Relaxed structures: In0.8125Ga0.1875As/In0.5625Al0.1875Ga0.25As on In0.625Al0.375As(001)

Each layer is strained to the substrate's lattice, and an alloy is one quasirandom cell.

Bulk In0.5625Al0.1875Ga0.25As, strained in its (001) plane (3 Al, 16 As, 4 Ga and 9 In atoms), relaxed in r2SCAN+rVV10:
32
Lattice="8.3835 0 0 0 8.3835 0 0 0 11.7225" pbc="T T T"
In 4.247 0.015 0.712
In 8.326 0.018 0.707
Ga 4.25 4.172 0.702
In 8.334 4.177 0.702
As 2.207 4.192 2.078
As 6.182 4.094 2.224
As 2.093 8.382 2.197
As 6.288 0.105 2.347
In 2.136 2.135 3.712
Al 6.252 2.138 3.725
In 2.141 6.247 3.709
In 6.252 6.252 3.714
As 8.28 2.208 5.126
As 4.302 2.095 5.242
As 8.378 6.183 5.212
As 4.207 6.29 5.328
Al 4.238 0.015 6.633
In 8.325 0.021 6.621
Ga 4.236 4.176 6.62
Ga 8.331 4.177 6.608
As 2.09 4.178 7.869
As 2.197 0.009 7.971
As 6.283 4.186 8.059
As 6.171 8.382 8.166
In 2.131 2.13 9.474
Al 6.256 2.123 9.476
In 2.129 6.25 9.473
Ga 6.252 6.249 9.479
As 8.284 2.096 10.847
As 8.277 6.289 10.875
As 4.295 2.2 10.96
As 4.3 6.182 10.989

A superlattice of the two layers (4 Al, 48 As, 10 Ga and 34 In atoms), relaxed in r2SCAN:
96
Lattice="8.3835 0 0 0 8.3835 0 0 0 35.8503" pbc="T T T"
In 4.224 0.011 0.83
In 8.34 0.008 0.828
Ga 4.228 4.202 0.832
In 8.353 4.193 0.826
As 2.196 4.173 2.213
As 2.099 0.026 2.326
As 6.194 4.285 2.334
As 6.27 8.285 2.45
In 2.14 2.138 3.846
In 6.254 2.129 3.846
Ga 6.246 6.247 3.844
In 2.128 6.254 3.801
As 8.293 6.272 5.227
As 0.007 2.104 5.333
As 4.273 6.195 5.343
As 4.197 2.194 5.449
Ga 4.214 4.216 6.838
In 8.376 4.216 6.841
In 4.207 8.362 6.848
In 8.369 8.355 6.841
As 2.202 4.209 8.271
As 6.193 4.197 8.295
As 6.28 0.002 8.415
As 2.105 8.379 8.391
In 2.141 2.141 9.907
In 6.254 2.139 9.914
In 2.139 6.254 9.899
In 6.251 6.252 9.906
As 8.381 2.106 11.428
As 0.004 6.278 11.393
As 4.206 2.2 11.547
As 4.194 6.194 11.512
Ga 4.21 4.22 12.972
In 8.37 4.212 12.968
In 4.206 8.368 12.974
In 8.361 8.361 12.971
As 2.197 4.21 14.379
As 6.192 4.285 14.453
As 2.1 8.373 14.496
As 6.272 8.276 14.57
In 2.138 2.137 15.962
In 6.251 2.125 15.958
Ga 6.244 6.242 15.973
In 2.129 6.251 16.015
As 0.002 2.114 17.443
As 8.261 6.26 17.394
As 4.306 6.195 17.514
As 4.196 2.181 17.562
Ga 4.228 4.187 18.966
In 8.345 4.192 18.998
In 4.228 8.377 19.006
In 8.339 8.375 18.956
As 2.209 4.213 20.371
As 6.17 4.09 20.48
As 2.079 8.358 20.485
As 6.297 0.103 20.597
In 2.133 2.131 21.97
Al 6.25 2.133 21.98
In 2.14 6.247 22.013
In 6.251 6.251 21.968
As 8.276 2.206 23.381
As 4.301 2.09 23.498
As 8.365 6.181 23.482
As 4.219 6.29 23.599
Al 4.239 0.015 24.893
In 8.319 0.022 24.879
Ga 4.235 4.171 24.881
Ga 8.326 4.171 24.865
As 2.086 4.175 26.123
As 2.196 0.007 26.223
As 6.284 4.182 26.316
As 6.168 8.381 26.422
In 2.129 2.126 27.726
Al 6.257 2.12 27.724
In 2.126 6.248 27.724
Ga 6.253 6.247 27.733
As 8.281 2.083 29.093
As 8.275 6.297 29.129
As 4.298 2.207 29.2
As 4.298 6.175 29.236
In 4.246 0.018 30.656
In 8.316 0.02 30.697
Ga 4.257 4.167 30.679
In 8.333 4.171 30.652
As 2.194 4.176 32.03
As 2.111 0.013 32.151
As 6.202 4.092 32.194
As 6.256 0.107 32.318
In 2.142 6.247 33.63
In 2.137 2.136 33.686
Al 6.252 2.138 33.699
In 6.254 6.254 33.682
As 8.277 2.112 35.09
As 0.019 6.283 35.14
As 4.304 2.205 35.212
As 4.185 6.195 35.26
